Relaxed structures from a DFT study of Li on C's site in SiC (P63mc)

They can include metastable forms and reference structures, such as a clean host or a free molecule. Learned potentials proposed many of the starting structures, and made any amorphous part.

A periodic cell (C47LiSi48, charge +1), relaxed in DD-RSH-CAM:
96
Lattice="0 0 10.0772 9.2335 5.3309 0 0 10.6619 0" pbc="T T T"
Si 4.607 2.66 0.003
Si 3.057 5.332 0.002
Si 6.144 10.642 0.001
Si 9.211 10.658 -0.001
Si 8.961 15.833 0.039
Li 1.445 0.837 1.333
C 1.56 2.683 1.902
C 4.632 2.675 1.892
C 0 5.32 1.89
C 3.063 5.345 1.891
C 6.11 5.35 1.856
C 7.711 7.949 1.897
C 1.507 8.035 1.899
C 4.608 8.001 1.889
C 6.155 10.64 1.89
C 3.102 10.675 1.902
C 7.688 13.274 1.856
Si 7.702 15.105 2.273
Si 1.541 4.458 2.535
Si 4.609 4.453 2.52
Si 3.075 7.119 2.53
Si 6.143 7.102 2.52
Si 4.628 9.767 2.534
Si 7.701 9.763 2.53
Si 6.159 12.426 2.519
Si 9.223 12.43 2.521
Si 3.137 1.813 2.578
Si 0.028 1.875 2.68
Si 1.639 9.749 2.68
C 7.745 15.132 4.279
C 1.546 4.44 4.426
C 4.624 4.442 4.407
C 0.007 7.104 4.409
C 3.081 7.106 4.419
C 6.156 7.115 4.409
C 4.617 9.78 4.424
C 7.694 9.776 4.418
C 6.158 12.444 4.407
C 0.005 1.809 4.508
C 3.082 1.78 4.45
C 1.569 9.762 4.508
Si 0 0 5.038
Si 0.003 5.329 5.042
Si 3.086 5.329 5.042
Si 6.181 5.329 4.985
Si 4.618 7.999 5.041
Si 6.157 10.668 5.041
Si 7.706 13.348 4.985
Si 1.555 2.681 5.092
Si 4.631 2.673 5.051
Si 1.546 7.969 5.068
Si 7.675 8.015 5.068
Si 3.099 10.668 5.091
C 4.611 2.662 6.933
C 3.07 5.32 6.928
C 6.152 5.318 6.885
C 1.536 7.977 6.938
C 4.61 7.992 6.926
C 7.676 8.002 6.938
C 6.142 10.659 6.927
C 9.227 10.657 6.926
C 7.682 13.329 6.885
C 9.208 15.977 6.929
C 1.533 2.651 6.975
C 3.062 10.663 6.974
Si 4.61 6.211 7.537
Si 7.666 6.217 7.532
Si 7.684 11.547 7.537
Si 6.153 14.213 7.541
Si 9.218 14.19 7.532
Si 3.077 3.549 7.569
Si 1.531 6.207 7.569
Si 3.072 8.87 7.561
Si 6.142 8.883 7.568
Si 9.218 8.885 7.561
Si 1.497 11.525 7.595
Si 4.613 11.55 7.568
C 4.58 6.212 9.431
C 7.616 6.225 9.409
C 7.67 11.52 9.432
C 9.2 14.141 9.408
C 6.141 14.206 9.442
C 1.45 0.837 9.523
C 3.068 3.549 9.463
C 1.52 6.212 9.467
C 3.065 8.867 9.456
C 6.14 8.871 9.466
C 9.211 8.882 9.456
C 4.606 11.545 9.462
Si 1.515 2.695 10.048
Si 3.09 10.627 10.048
Si 6.098 5.33 10.051
Si 1.517 7.995 10.076
Si 4.603 7.979 10.076
Si 7.682 7.977 10.075
Si 7.665 13.276 10.051

A periodic cell (C47LiSi48, net moment 1 μB), relaxed in DD-RSH-CAM:
96
Lattice="0 0 10.0772 9.2335 5.3309 0 0 10.6619 0" pbc="T T T"
Si 4.606 2.659 0.004
Si 3.059 5.321 0.006
Si 1.519 7.98 0.005
Si 4.6 7.982 0.002
Si 7.67 7.987 0.004
Si 6.138 10.65 0.006
Si 9.213 10.654 0.002
Si 8.952 5.17 0.052
Li 1.38 0.798 1.374
C 1.544 2.672 1.911
C 4.629 2.672 1.891
C 3.087 5.319 1.892
C 6.146 5.359 1.86
C 1.552 7.949 1.895
C 4.604 8.002 1.891
C 7.66 8.031 1.894
C 9.232 10.647 1.891
C 3.082 10.662 1.911
C 6.147 10.674 1.892
C 7.713 13.302 1.86
Si 7.821 15.172 2.256
Si 1.544 4.443 2.533
Si 4.638 4.447 2.516
Si 0.002 7.092 2.513
Si 3.087 7.088 2.525
Si 6.144 7.117 2.513
Si 4.617 9.776 2.533
Si 7.681 9.791 2.525
Si 6.169 12.453 2.516
Si 3.119 1.801 2.573
Si 9.169 7.193 2.643
Si 1.572 9.674 2.648
C 7.757 4.478 4.288
C 3.082 1.779 4.45
C 1.548 4.442 4.427
C 4.631 4.441 4.407
C 0.013 7.104 4.407
C 3.087 7.101 4.418
C 6.159 7.12 4.407
C 4.621 9.78 4.427
C 7.693 9.784 4.418
C 6.162 12.451 4.407
C -0.001 1.818 4.501
C 1.575 9.751 4.504
Si 0.013 0.007 5.032
Si 4.632 2.673 5.047
Si 0.003 5.333 5.039
Si 3.092 5.327 5.04
Si 6.191 5.332 4.98
Si 4.62 7.997 5.039
Si 6.16 10.675 5.04
Si 7.714 13.356 4.98
Si 1.546 2.678 5.082
Si 1.553 7.971 5.064
Si 7.681 8.02 5.063
Si 3.093 10.66 5.082
C 4.612 2.662 6.933
C 3.072 5.317 6.927
C 6.155 5.322 6.885
C 9.213 5.319 6.929
C 1.538 7.973 6.937
C 4.609 7.993 6.927
C 7.675 8.007 6.936
C 6.141 10.663 6.927
C 9.227 10.656 6.927
C 7.687 13.331 6.885
C 1.531 2.65 6.973
C 3.061 10.662 6.973
Si 6.156 3.554 7.541
Si 4.612 6.21 7.539
Si 7.671 6.221 7.534
Si 7.685 11.55 7.539
Si 9.224 14.194 7.534
Si 1.496 0.863 7.605
Si 3.076 3.546 7.569
Si 1.533 6.204 7.567
Si 3.069 8.87 7.565
Si 6.14 8.886 7.567
Si 9.217 8.883 7.565
Si 4.609 11.551 7.57
C 6.143 3.546 9.443
C 4.58 6.211 9.435
C 7.612 6.237 9.403
C 7.669 11.522 9.435
C 9.208 14.137 9.404
C 1.449 0.836 9.539
C 3.064 3.54 9.463
C 1.523 6.201 9.461
C 3.062 8.864 9.459
C 6.132 8.879 9.46
C 9.208 8.88 9.459
C 4.597 11.545 9.463
Si 1.508 2.686 10.069
Si 6.109 5.334 10.058
Si 3.079 10.624 10.07
Si 7.674 13.284 10.058

A periodic cell (C47LiSi48, charge -1), relaxed in DD-RSH-CAM:
96
Lattice="0 0 10.0772 9.2335 5.3309 0 0 10.6619 0" pbc="T T T"
Si 1.558 2.696 0.001
Si 4.611 2.697 0.008
Si 0 5.349 0.009
Si 3.067 5.359 0.014
Si 6.147 5.369 0.007
Si 1.557 8.042 0.007
Si 4.621 8.03 0.009
Si 7.679 8.024 0.001
Si 3.087 10.698 0.006
Si 6.164 10.688 0.013
Si 7.672 13.368 0.006
Li 9.229 14.615 1.415
C 1.532 2.599 1.861
C 4.634 2.687 1.894
C 3.019 5.335 1.897
C 6.041 5.363 1.894
C 7.701 7.918 1.862
C 4.599 8.017 1.895
C 1.523 8.074 1.921
C 3.19 10.692 1.891
C 6.212 10.665 1.897
C 9.23 10.666 1.892
C 7.703 13.4 1.919
Si 0.012 1.232 2.297
Si 3.09 1.795 2.502
Si 1.499 4.379 2.504
Si 4.56 4.46 2.52
Si 3.05 7.137 2.529
Si 6.14 7.125 2.504
Si 7.729 9.707 2.507
Si 4.667 9.787 2.52
Si 6.178 12.461 2.527
Si 9.228 12.441 2.561
Si 7.571 4.607 2.657
Si 1.658 9.955 2.663
C 1.524 4.43 4.401
C 4.596 4.445 4.416
C 9.232 7.032 4.352
C 3.072 7.107 4.424
C 6.145 7.104 4.407
C 4.635 9.774 4.417
C 7.707 9.759 4.403
C 3.087 12.433 4.405
C 6.159 12.438 4.422
C 9.232 12.451 4.446
C 7.645 4.434 4.52
C 1.586 9.763 4.521
Si 1.509 2.631 4.981
Si 4.613 2.669 5.036
Si 0 5.324 5.038
Si 3.058 5.326 5.035
Si 4.62 7.999 5.038
Si 7.725 7.961 4.983
Si 6.175 10.656 5.033
Si 6.119 5.338 5.069
Si 1.553 7.998 5.078
Si 0 10.657 5.062
Si 3.113 10.669 5.07
Si 7.679 13.33 5.076
C 0 0.015 6.948
C 1.538 2.684 6.886
C 4.618 2.682 6.927
C -0.001 5.345 6.931
C 3.065 5.352 6.928
C 6.125 5.351 6.939
C 4.616 8.015 6.929
C 7.697 8.015 6.887
C 3.108 10.681 6.939
C 6.167 10.68 6.926
C 1.533 8.012 6.968
C 7.698 13.341 6.965
Si 1.56 0.92 7.523
Si 0.002 3.559 7.543
Si 3.071 3.571 7.547
Si 7.675 6.251 7.522
Si 6.166 8.901 7.549
Si 6.15 3.577 7.567
Si 1.532 6.236 7.576
Si 4.602 6.244 7.572
Si 3.084 8.907 7.566
Si 4.634 11.573 7.572
Si 7.701 11.564 7.576
Si 9.232 14.254 7.599
C 1.604 0.959 9.378
C 0.002 3.576 9.445
C 3.087 3.599 9.442
C 7.633 6.291 9.376
C 6.152 8.926 9.444
C 6.147 3.591 9.461
C 1.531 6.26 9.471
C 4.601 6.254 9.465
C 3.087 8.92 9.46
C 4.633 11.583 9.464
C 7.703 11.586 9.47
C 9.232 14.31 9.509
Si 0 0.264 10.027

A periodic cell (C47LiSi48, charge -3), relaxed in DD-RSH-CAM:
96
Lattice="0 0 10.0772 9.2335 5.3309 0 0 10.6619 0" pbc="T T T"
Si 4.626 2.67 0.008
Si 3.078 5.338 0.018
Si 6.155 5.338 0.028
Si 1.514 8.002 0.016
Si 4.61 7.991 0.008
Si 7.687 7.972 0.018
Si 6.163 10.659 0.018
Si 9.226 10.658 0.007
Si 7.7 13.323 0.027
Si 9.066 15.893 0.274
Li 1.51 11.532 1.266
C 1.555 2.671 1.886
C 4.632 2.675 1.892
C 3.066 5.313 1.901
C 6.121 5.343 1.896
C 1.541 7.929 1.892
C 4.588 7.999 1.892
C 7.637 8.03 1.894
C 9.223 10.636 1.892
C 3.093 10.674 1.885
C 6.136 10.66 1.901
C 7.687 13.294 1.895
Si 7.92 4.573 2.398
Si 3.115 1.799 2.547
Si 1.524 4.407 2.512
Si 4.628 4.453 2.515
Si 9.076 6.912 2.509
Si 3.063 7.094 2.517
Si 6.133 7.096 2.51
Si 1.289 9.734 2.506
Si 4.579 9.778 2.513
Si 7.676 9.767 2.517
Si 6.172 12.445 2.513
Si 9.212 12.426 2.508
C 3.07 1.772 4.432
C 1.533 4.439 4.414
C 4.605 4.436 4.415
C 7.677 4.433 4.425
C 3.074 7.101 4.417
C 6.148 7.103 4.415
C 9.215 7.114 4.449
C 1.535 9.754 4.447
C 4.612 9.77 4.414
C 7.688 9.773 4.417
C 6.145 12.432 4.413
C 9.225 12.435 4.414
Si 1.509 2.659 5.035
Si 4.615 2.664 5.038
Si 3.073 5.327 5.035
Si 6.167 5.309 5.024
Si 9.212 5.318 5.034
Si 1.535 7.999 5.04
Si 4.614 7.99 5.032
Si 7.695 7.992 5.042
Si 3.058 10.637 5.034
Si 6.151 10.66 5.034
Si 9.228 10.663 5.032
Si 7.681 13.348 5.023
C 1.532 2.661 6.931
C 4.614 2.663 6.928
C 3.074 5.324 6.926
C 6.144 5.331 6.924
C 9.227 5.327 6.937
C 1.533 7.982 6.93
C 4.614 7.994 6.926
C 7.68 7.997 6.931
C 3.072 10.657 6.93
C 6.149 10.661 6.926
C 9.23 10.659 6.925
C 7.689 13.317 6.923
Si 3.073 3.547 7.561
Si 6.16 3.556 7.56
Si 1.535 6.215 7.568
Si 4.616 6.217 7.564
Si 7.691 6.213 7.575
Si 3.068 8.877 7.553
Si 6.151 8.883 7.569
Si 9.224 8.879 7.554
Si 1.526 11.541 7.594
Si 4.61 11.548 7.56
Si 7.693 11.551 7.564
Si 9.226 14.215 7.574
C 3.097 3.576 9.449
C 7.657 6.228 9.435
C 3.076 8.875 9.448
C 9.224 8.887 9.449
C 1.589 11.578 9.437
C 4.647 11.555 9.448
C 9.223 14.177 9.434
C 6.159 3.556 9.457
C 1.538 6.21 9.459
C 4.603 6.222 9.453
C 6.148 8.888 9.46
C 7.692 11.537 9.452
Si 1.549 2.701 10.046
Si 3.116 10.653 10.046

A periodic cell (C47LiSi48, charge -2, net moment 1 μB), relaxed in DD-RSH-CAM:
96
Lattice="0 0 10.0772 9.2335 5.3309 0 0 10.6619 0" pbc="T T T"
Si 4.618 2.665 0.008
Si 3.071 5.325 0.015
Si 6.142 5.337 0.013
Si 1.516 7.984 0.012
Si 4.603 7.983 0.007
Si 7.673 7.982 0.013
Si 6.146 10.659 0.015
Si 9.216 10.656 0.007
Si 7.692 13.31 0.012
Si 9.02 5.209 0.119
Li 1.4 0.81 1.329
C 1.526 2.656 1.906
C 4.626 2.672 1.892
C 3.085 5.298 1.899
C 6.169 5.354 1.88
C 1.563 7.901 1.891
C 4.593 8.001 1.892
C 7.625 8.064 1.893
C 9.226 10.637 1.892
C 3.054 10.655 1.907
C 6.127 10.682 1.898
C 7.716 13.317 1.878
Si 8.016 15.269 2.325
Si 1.531 4.415 2.52
Si 4.66 4.451 2.511
Si 3.084 7.072 2.518
Si 6.137 7.106 2.507
Si 4.584 9.778 2.521
Si 7.664 9.796 2.518
Si 9.221 12.421 2.505
Si 6.182 12.469 2.509
Si 3.104 1.793 2.556
Si 9.068 7.054 2.578
Si 1.383 9.649 2.584
C 3.075 1.775 4.44
C 1.542 4.44 4.419
C 4.625 4.439 4.409
C 7.727 4.461 4.376
C 0.004 7.104 4.409
C 3.084 7.096 4.417
C 6.155 7.114 4.41
C 4.615 9.777 4.419
C 7.687 9.785 4.417
C 6.156 12.447 4.407
C 9.222 7.139 4.481
C 1.559 9.748 4.482
Si 4.625 2.67 5.04
Si -0.001 5.334 5.033
Si 3.088 5.323 5.034
Si 6.19 5.318 4.999
Si 9.232 5.331 5.042
Si 4.619 7.994 5.033
Si 6.153 10.674 5.034
Si 7.701 13.363 4.998
Si 1.525 2.671 5.059
Si 1.547 7.982 5.053
Si 7.687 8.011 5.053
Si 3.075 10.647 5.059
C 4.614 2.663 6.931
C 3.075 5.319 6.926
C 6.148 5.327 6.903
C 9.225 5.326 6.939
C 1.539 7.971 6.932
C 4.61 7.992 6.925
C 7.673 8.008 6.932
C 6.144 10.664 6.926
C 9.227 10.658 6.924
C 7.688 13.321 6.902
C 1.532 2.659 6.952
C 3.068 10.659 6.953
Si 7.678 6.221 7.548
Si 9.227 14.2 7.548
Si 1.515 0.874 7.6
Si 3.075 3.546 7.567
Si 6.161 3.556 7.551
Si 1.535 6.205 7.569
Si 4.616 6.211 7.555
Si 3.069 8.873 7.56
Si 6.141 8.887 7.569
Si 9.219 8.882 7.56
Si 4.608 11.55 7.568
Si 7.688 11.552 7.554
C 4.594 6.213 9.446
C 7.633 6.239 9.406
C 7.678 11.532 9.445
C 9.22 14.152 9.406
C 1.517 0.876 9.48
C 3.076 3.552 9.46
C 6.153 3.552 9.45
C 1.531 6.2 9.46
C 3.066 8.868 9.455
C 6.135 8.887 9.46
C 9.213 8.883 9.454
C 4.614 11.549 9.46
Si 1.522 2.687 10.065
Si 3.086 10.637 10.066

A periodic cell (C47LiSi48, charge +1, net moment 2 μB), relaxed in DD-RSH-CAM:
96
Lattice="0 0 10.0772 9.2335 5.3309 0 0 10.6619 0" pbc="T T T"
Si 4.606 2.659 0.001
Si 3.066 5.323 0.003
Si 4.606 7.981 0.002
Si 6.14 10.655 0.003
Si 9.215 10.659 0.002
Li 1.331 0.774 1.383
C 1.532 2.663 1.904
C 4.622 2.667 1.889
C 3.094 5.312 1.889
C 6.178 5.352 1.866
C 1.556 7.923 1.888
C 4.604 7.996 1.891
C 7.641 8.05 1.887
C 9.228 10.648 1.891
C 3.057 10.653 1.906
C 6.14 10.682 1.889
C 7.72 13.323 1.865
Si 7.785 15.141 2.4
Si 1.543 4.448 2.532
Si 4.642 4.437 2.521
Si 0.003 7.085 2.519
Si 3.095 7.072 2.527
Si 6.142 7.12 2.519
Si 4.617 9.771 2.533
Si 7.67 9.806 2.527
Si 6.162 12.459 2.521
Si 3.109 1.796 2.573
Si 9.137 7.263 2.634
Si 1.599 9.609 2.643
C 7.74 15.129 4.341
C 3.078 1.776 4.446
C 1.544 4.441 4.423
C 4.628 4.439 4.409
C 0.008 7.102 4.41
C 3.084 7.097 4.418
C 6.155 7.117 4.41
C 4.617 9.777 4.423
C 7.689 9.784 4.418
C 6.159 12.449 4.409
C 9.225 7.14 4.482
C 1.562 9.748 4.488
Si 0.011 0.006 5.04
Si 4.627 2.671 5.049
Si 0 5.329 5.042
Si 3.088 5.324 5.042
Si 6.173 5.335 5.002
Si 4.616 7.995 5.042
Si 6.154 10.673 5.042
Si 7.707 13.338 5.002
Si 1.545 2.678 5.072
Si 1.548 7.963 5.066
Si 7.673 8.02 5.064
Si 3.092 10.659 5.073
C 3.073 5.318 6.928
C 6.153 5.322 6.897
C 9.219 5.323 6.931
C 1.537 7.974 6.938
C 4.609 7.991 6.928
C 7.676 8.005 6.936
C 6.142 10.663 6.928
C 9.226 10.657 6.928
C 4.612 13.324 6.933
C 7.686 13.328 6.898
C 1.531 2.656 6.961
C 3.066 10.658 6.962
Si 6.153 3.552 7.546
Si 4.611 6.21 7.546
Si 7.67 6.224 7.528
Si 7.685 11.548 7.546
Si 9.225 14.192 7.529
Si 1.514 0.874 7.576
Si 3.077 3.548 7.565
Si 1.534 6.202 7.566
Si 3.071 8.869 7.561
Si 6.139 8.888 7.565
Si 9.218 8.886 7.561
Si 4.611 11.551 7.566
C 6.145 3.547 9.446
C 4.593 6.21 9.444
C 7.628 6.235 9.413
C 7.674 11.533 9.443
C 9.213 14.153 9.416
C 1.476 0.853 9.512
C 3.066 3.542 9.46
C 1.526 6.201 9.459
C 3.066 8.863 9.456
C 6.134 8.883 9.458
C 9.21 8.885 9.455
C 4.598 11.545 9.461
Si 9.059 5.235 9.987
Si 1.511 2.696 10.061
Si 6.12 5.328 10.061
Si 1.53 7.974 10.076
Si 7.67 8.001 10.075
Si 3.087 10.621 10.062
Si 7.674 13.296 10.061

A periodic cell (C47LiSi48, atomic moments summing to 0.5 μB), relaxed in r2SCAN:
96
Lattice="0 0 10.0772 9.2335 5.3309 0 0 10.6619 0" pbc="T T T"
Si 0 0.322 0.04
Si 4.613 2.688 0.004
Si 0.001 5.345 0.003
Si 3.08 5.355 0.005
Si 6.153 5.359 0.006
Si 4.622 8.02 0.003
Si 3.083 10.69 0.005
Si 6.155 10.684 0.007
Li 9.229 14.403 1.368
C 1.563 2.658 1.861
C 4.625 2.672 1.891
C -0.001 5.315 1.889
C 3.058 5.332 1.89
C 6.113 5.341 1.896
C 1.54 7.995 1.911
C 4.609 8.005 1.891
C 7.678 7.975 1.862
C 6.173 10.649 1.892
C 3.116 10.669 1.896
C 7.685 13.32 1.91
Si 0.013 1.603 2.266
Si 1.53 4.418 2.515
Si 4.595 4.447 2.523
Si 3.078 7.107 2.533
Si 6.143 7.108 2.514
Si 7.705 9.743 2.516
Si 4.635 9.774 2.523
Si 3.088 12.44 2.514
Si 6.153 12.428 2.531
Si 7.598 4.457 2.646
Si 9.228 12.389 2.572
Si 1.631 9.799 2.657
C 0.001 1.709 4.303
C 1.532 4.433 4.405
C 4.605 4.438 4.416
C 3.074 7.101 4.427
C 6.147 7.099 4.407
C 4.628 9.769 4.416
C 7.702 9.76 4.406
C 3.087 12.43 4.408
C 6.158 12.429 4.425
C 9.232 12.433 4.448
C 7.654 4.422 4.503
C 1.575 9.753 4.508
Si 1.525 2.638 4.985
Si 0 5.314 5.048
Si 3.068 5.323 5.04
Si 4.619 7.995 5.041
Si 7.71 7.967 4.986
Si 6.167 10.651 5.041
Si 4.616 13.325 5.04
Si 9.231 15.978 5.034
Si 6.126 5.331 5.065
Si 1.547 7.984 5.082
Si 3.107 10.663 5.065
Si 7.685 13.316 5.08
C 0.001 0.025 6.928
C 1.534 2.674 6.888
C 4.619 2.675 6.927
C 0.001 5.337 6.933
C 3.071 5.345 6.927
C 6.137 5.344 6.937
C 4.616 8.007 6.927
C 7.702 8.005 6.889
C 3.098 10.674 6.936
C 6.163 10.676 6.927
C 1.532 8.01 6.971
C 7.702 13.341 6.969
Si 1.555 0.91 7.532
Si 0.002 3.556 7.542
Si 3.076 3.566 7.541
Si 7.682 6.242 7.532
Si 6.161 8.897 7.541
Si 6.15 3.571 7.564
Si 1.536 6.227 7.567
Si 4.609 6.235 7.566
Si 0.001 8.935 7.597
Si 3.087 8.902 7.565
Si 4.627 11.565 7.567
Si 7.701 11.558 7.567
C 1.599 0.954 9.4
C 0.004 3.571 9.445
C 3.093 3.595 9.436
C 7.639 6.286 9.399
C 6.146 8.924 9.437
C 6.146 3.582 9.457
C 1.535 6.242 9.46
C 4.612 6.246 9.46
C 3.09 8.913 9.458
C 0 8.985 9.53
C 4.627 11.577 9.461
C 7.701 11.571 9.46
Si 1.57 2.706 10.059
Si 1.574 8.015 10.066
Si 7.67 8.036 10.059
Si 7.658 13.344 10.067
